Relaxed structures: Na4LiI5

In Na4LiI5, every Li atom was replaced by K, Cu or Ag. Each began in the structure of Na4LiI5, and the atoms and the lattice relaxed within its symmetry.

Na4CuI5 (Immm), unstable to distortion according to a learned potential, relaxed in PBEsol:
{"group": "Immm", "cell": {"a": 4.296, "b": 6.294, "c": 22.308}, "sites": [["Cu", "2a", 0, 0, 0], ["I", "2d", 0, 0.5, 0], ["I", "4j", 0, 0.5, 0.202], ["I", "4j", 0, 0.5, 0.4164], ["Na", "4i", 0, 0, 0.1925], ["Na", "4i", 0, 0, 0.4014]]}

Na4CuI5 (Immm), unstable to distortion according to a learned potential, relaxed in r2SCAN:
{"group": "Immm", "cell": {"a": 4.374, "b": 6.38, "c": 22.419}, "sites": [["Cu", "2a", 0, 0, 0], ["I", "2d", 0, 0.5, 0], ["I", "4j", 0, 0.5, 0.2013], ["I", "4j", 0, 0.5, 0.4139], ["Na", "4i", 0, 0, 0.194], ["Na", "4i", 0, 0, 0.4018]]}

Na4AgI5 (Immm), relaxed in PBEsol:
{"group": "Immm", "cell": {"a": 4.45, "b": 6.318, "c": 22.324}, "sites": [["Ag", "2a", 0, 0, 0], ["I", "2d", 0, 0.5, 0], ["I", "4j", 0, 0.5, 0.201], ["I", "4j", 0, 0.5, 0.4089], ["Na", "4i", 0, 0, 0.1961], ["Na", "4i", 0, 0, 0.4011]]}

Na4AgI5 (Immm), relaxed in r2SCAN:
{"group": "Immm", "cell": {"a": 4.511, "b": 6.397, "c": 22.566}, "sites": [["Ag", "2a", 0, 0, 0], ["I", "2d", 0, 0.5, 0], ["I", "4j", 0, 0.5, 0.2005], ["I", "4j", 0, 0.5, 0.4063], ["Na", "4i", 0, 0, 0.1975], ["Na", "4i", 0, 0, 0.4013]]}
